Relaxed structures: P-4m2 AlInP2(001) [zincblende (100)] on Pnma Sr2Sn(001)

8 cells of AlInP2(001) on 3 of Sr2Sn(001), with [100] along [100]; the film is strained by +4.9% and +0.3% in the plane and −2.8% along its normal. The learned potential PET-MAD placed the film on the substrate, for up to three pairs of terminations. DFT then relaxed up to 6 Å on each side of the interface, with the rest of the substrate held and the rest of the film rigid, and the same atoms of each slab alone.

The interface (32 Al, 32 In, 64 P, 30 Sn and 60 Sr atoms), relaxed in r2SCAN+rVV10:
218
Lattice="0 8.3881 0 -16.0513 0 0 0 0 60.48" pbc="T T F"
Sr -12.039 3.938 7.545
Sr -6.688 3.938 7.545
Sr -1.338 3.938 7.545
Sn -14.714 2.15 8.286
Sn -9.364 2.15 8.286
Sn -4.013 2.15 8.286
Sr -14.721 7.216 8.259
Sr -9.37 7.216 8.259
Sr -4.02 7.216 8.259
Sr -12.041 1.193 9.959
Sr -6.691 1.193 9.959
Sr -1.341 1.193 9.959
Sn -12.043 6.256 10.176
Sn -6.693 6.256 10.176
Sn -1.343 6.256 10.176
Sr -14.715 4.05 11.031
Sr -9.364 4.05 11.031
Sr -4.014 4.05 11.031
Sr -14.714 8.209 12.397
Sr -9.363 8.209 12.397
Sr -4.013 8.209 12.397
Sn -12.039 2.107 13.144
Sn -6.688 2.107 13.144
Sn -1.338 2.107 13.144
Sr -12.039 5.503 13.479
Sr -6.688 5.503 13.479
Sr -1.338 5.503 13.479
Sr -14.714 2.885 14.965
Sr -9.363 2.885 14.965
Sr -4.013 2.885 14.965
Sn -14.714 6.281 15.299
Sn -9.363 6.281 15.299
Sn -4.013 6.281 15.299
Sr -12.039 0.179 16.046
Sr -6.688 0.179 16.046
Sr -1.338 0.179 16.046
Sr -12.039 4.373 17.436
Sr -6.688 4.373 17.436
Sr -1.338 4.373 17.436
Sn -14.714 2.087 18.183
Sn -9.363 2.087 18.183
Sn -4.013 2.087 18.183
Sr -14.714 7.079 18.517
Sr -9.363 7.079 18.517
Sr -4.013 7.079 18.517
Sr -12.039 1.309 20.004
Sr -6.688 1.309 20.004
Sr -1.338 1.309 20.004
Sn -12.039 6.301 20.338
Sn -6.688 6.301 20.338
Sn -1.338 6.301 20.338
Sr -14.714 4.015 21.085
Sr -9.363 4.015 21.085
Sr -4.013 4.015 21.085
Sr -14.714 8.209 22.475
Sr -9.363 8.209 22.475
Sr -4.013 8.209 22.475
Sn -12.039 2.107 23.222
Sn -6.688 2.107 23.222
Sn -1.338 2.107 23.222
Sr -12.039 5.503 23.556
Sr -6.688 5.503 23.556
Sr -1.338 5.503 23.556
Sr -14.714 2.885 25.042
Sr -9.363 2.885 25.042
Sr -4.013 2.885 25.042
Sn -14.714 6.281 25.377
Sn -9.363 6.281 25.377
Sn -4.013 6.281 25.377
Sr -12.039 0.179 26.124
Sr -6.688 0.179 26.124
Sr -1.338 0.179 26.124
Sr -12.04 4.285 27.43
Sr -1.34 4.284 27.43
Sr -6.69 3.892 27.675
Sn -14.718 2.098 28.172
Sn -9.525 2.01 28.321
Sn -3.856 2.009 28.32
Sr -14.716 7.137 28.464
Sr -9.22 7.13 28.614
Sr -4.16 7.129 28.614
Sn -12.014 6.365 29.975
Sn -1.367 6.364 29.976
Sn -6.691 5.751 30.281
Sr -12.447 1.322 30.498
Sr -0.935 1.321 30.502
Sr -9.821 4.077 31.017
Sr -3.562 4.075 31.015
Sr -6.693 0.498 31.567
Sr -14.716 5.86 32.117
In -10.719 7.326 32.3
In -2.667 7.324 32.3
In -14.715 2.425 32.571
In -6.691 4.202 32.554
P -12.485 3.523 33.301
P -0.895 3.523 33.299
P -8.567 7.668 33.535
P -4.818 7.668 33.535
P -12.843 7.802 33.548
P -0.541 7.801 33.545
P -8.813 3.439 33.644
P -4.568 3.438 33.642
Al -12.629 5.598 34.736
Al -0.754 5.598 34.734
Al -8.717 1.336 34.841
Al -4.665 1.335 34.839
Al -12.642 1.481 34.758
Al -0.741 1.48 34.756
Al -8.696 5.586 34.82
Al -4.687 5.585 34.819
P -14.718 1.47 36.007
P -14.718 5.592 35.971
P -10.707 1.418 36.12
P -6.69 1.355 36.097
P -2.676 1.417 36.12
P -10.697 5.602 36.104
P -6.691 5.585 36.11
P -2.686 5.601 36.103
In -14.717 3.525 37.522
In -6.691 3.466 37.542
In -14.717 7.72 37.478
In -10.702 3.506 37.564
In -2.681 3.506 37.564
In -10.71 7.701 37.557
In -6.691 7.672 37.566
In -2.672 7.701 37.557
P -12.711 3.505 39.099
P -8.698 3.505 39.099
P -4.685 3.505 39.099
P -0.672 3.505 39.099
P -12.711 7.699 39.099
P -8.698 7.699 39.099
P -4.685 7.699 39.099
P -0.672 7.699 39.099
Al -12.711 1.408 40.318
Al -8.698 1.408 40.318
Al -4.685 1.408 40.318
Al -0.672 1.408 40.318
Al -12.711 5.602 40.318
Al -8.698 5.602 40.318
Al -4.685 5.602 40.318
Al -0.672 5.602 40.318
P -14.717 1.408 41.609
P -10.705 1.408 41.609
P -6.692 1.408 41.609
P -2.679 1.408 41.609
P -14.717 5.602 41.609
P -10.705 5.602 41.609
P -6.692 5.602 41.609
P -2.679 5.602 41.609
In -14.717 3.505 43.077
In -10.704 3.505 43.077
In -6.691 3.505 43.077
In -2.678 3.505 43.077
In -14.717 7.699 43.077
In -10.704 7.699 43.077
In -6.691 7.699 43.077
In -2.678 7.699 43.077
P -12.711 3.505 44.626
P -8.698 3.505 44.626
P -4.685 3.505 44.626
P -0.672 3.505 44.626
P -12.711 7.699 44.626
P -8.698 7.699 44.626
P -4.685 7.699 44.626
P -0.672 7.699 44.626
Al -12.711 1.408 45.845
Al -8.698 1.408 45.845
Al -4.685 1.408 45.845
Al -0.672 1.408 45.845
Al -12.711 5.602 45.845
Al -8.698 5.602 45.845
Al -4.685 5.602 45.845
Al -0.672 5.602 45.845
P -14.717 1.408 47.136
P -10.705 1.408 47.136
P -6.692 1.408 47.136
P -2.679 1.408 47.136
P -14.717 5.602 47.136
P -10.705 5.602 47.136
P -6.692 5.602 47.136
P -2.679 5.602 47.136
In -14.717 3.505 48.604
In -10.704 3.505 48.604
In -6.691 3.505 48.604
In -2.678 3.505 48.604
In -14.717 7.699 48.604
In -10.704 7.699 48.604
In -6.691 7.699 48.604
In -2.678 7.699 48.604
P -12.7 3.506 50.154
P -8.71 3.505 50.154
P -4.674 3.506 50.154
P -0.684 3.505 50.154
P -12.722 7.699 50.154
P -8.687 7.7 50.154
P -4.697 7.699 50.154
P -0.661 7.7 50.154
Al -12.713 1.411 51.399
Al -8.703 1.406 51.397
Al -4.687 1.411 51.399
Al -0.677 1.406 51.397
Al -12.715 5.6 51.397
Al -8.7 5.605 51.399
Al -4.69 5.6 51.397
Al -0.674 5.605 51.399
P -10.704 1.133 52.753
P -2.678 1.133 52.753
P -14.72 1.689 52.753
P -6.694 1.689 52.753
P -14.716 5.328 52.753
P -6.691 5.328 52.753
P -10.707 5.884 52.753
P -2.681 5.884 52.753
In -10.7 3.509 52.952
In -2.674 3.509 52.952
In -14.713 7.703 52.952
In -6.687 7.703 52.952

The strained slab of P-4m2 AlInP2(001) [zincblende (100)] alone (32 Al, 32 In and 64 P atoms), relaxed in r2SCAN+rVV10:
128
Lattice="0 8.3881 0 -16.0513 0 0 0 0 33.6" pbc="T T F"
In -14.718 3.447 6.866
In -6.692 3.448 6.865
In -10.705 7.642 6.862
In -2.678 7.641 6.863
P -12.371 3.45 7.208
P -9.039 3.45 7.209
P -4.345 3.45 7.207
P -1.013 3.449 7.21
P -13.052 7.644 7.207
P -8.359 7.644 7.205
P -5.025 7.643 7.207
P -0.332 7.643 7.205
Al -12.711 1.352 8.506
Al -8.699 1.352 8.507
Al -4.685 1.352 8.506
Al -0.673 1.351 8.507
Al -12.712 5.548 8.506
Al -8.698 5.548 8.506
Al -4.686 5.547 8.506
Al -0.672 5.547 8.506
P -10.705 1.339 9.818
P -2.679 1.338 9.818
P -14.717 1.366 9.818
P -6.692 1.366 9.818
P -14.718 5.532 9.818
P -6.692 5.532 9.818
P -10.705 5.56 9.817
P -2.679 5.559 9.817
In -14.718 3.449 11.294
In -10.706 3.449 11.275
In -6.693 3.449 11.294
In -2.68 3.449 11.275
In -14.719 7.643 11.275
In -10.706 7.643 11.294
In -6.693 7.643 11.275
In -2.68 7.643 11.294
P -12.712 3.445 12.837
P -8.699 3.445 12.837
P -4.687 3.445 12.837
P -0.674 3.445 12.837
P -12.712 7.639 12.837
P -8.699 7.639 12.837
P -4.687 7.639 12.837
P -0.674 7.639 12.837
Al -12.713 1.348 14.056
Al -8.7 1.348 14.056
Al -4.687 1.348 14.056
Al -0.674 1.348 14.056
Al -12.713 5.542 14.056
Al -8.7 5.542 14.056
Al -4.687 5.542 14.056
Al -0.674 5.542 14.056
P -14.719 1.348 15.347
P -10.706 1.348 15.347
P -6.693 1.348 15.347
P -2.68 1.348 15.347
P -14.719 5.542 15.347
P -10.706 5.542 15.347
P -6.693 5.542 15.347
P -2.68 5.542 15.347
In -14.718 3.445 16.816
In -10.706 3.445 16.816
In -6.693 3.445 16.816
In -2.68 3.445 16.816
In -14.718 7.639 16.816
In -10.706 7.639 16.816
In -6.693 7.639 16.816
In -2.68 7.639 16.816
P -12.712 3.445 18.364
P -8.699 3.445 18.364
P -4.687 3.445 18.364
P -0.674 3.445 18.364
P -12.712 7.639 18.364
P -8.699 7.639 18.364
P -4.687 7.639 18.364
P -0.674 7.639 18.364
Al -12.713 1.348 19.583
Al -8.7 1.348 19.583
Al -4.687 1.348 19.583
Al -0.674 1.348 19.583
Al -12.713 5.542 19.583
Al -8.7 5.542 19.583
Al -4.687 5.542 19.583
Al -0.674 5.542 19.583
P -14.719 1.348 20.874
P -10.706 1.348 20.874
P -6.693 1.348 20.874
P -2.68 1.348 20.874
P -14.719 5.542 20.874
P -10.706 5.542 20.874
P -6.693 5.542 20.874
P -2.68 5.542 20.874
In -14.718 3.445 22.343
In -10.706 3.445 22.343
In -6.693 3.445 22.343
In -2.68 3.445 22.343
In -14.718 7.639 22.343
In -10.706 7.639 22.343
In -6.693 7.639 22.343
In -2.68 7.639 22.343
P -12.701 3.446 23.892
P -8.711 3.446 23.892
P -4.675 3.446 23.892
P -0.685 3.446 23.892
P -12.724 7.64 23.892
P -8.688 7.64 23.892
P -4.698 7.64 23.892
P -0.662 7.64 23.892
Al -8.704 1.347 25.136
Al -0.678 1.347 25.136
Al -12.714 1.351 25.138
Al -4.689 1.351 25.138
Al -12.717 5.541 25.136
Al -8.701 5.545 25.138
Al -4.691 5.541 25.136
Al -0.676 5.545 25.138
P -10.705 1.074 26.491
P -2.679 1.074 26.491
P -14.721 1.63 26.491
P -6.696 1.63 26.491
P -14.718 5.268 26.491
P -6.692 5.268 26.491
P -10.709 5.824 26.491
P -2.683 5.824 26.491
In -10.702 3.449 26.691
In -2.676 3.449 26.691
In -14.714 7.643 26.691
In -6.689 7.643 26.691
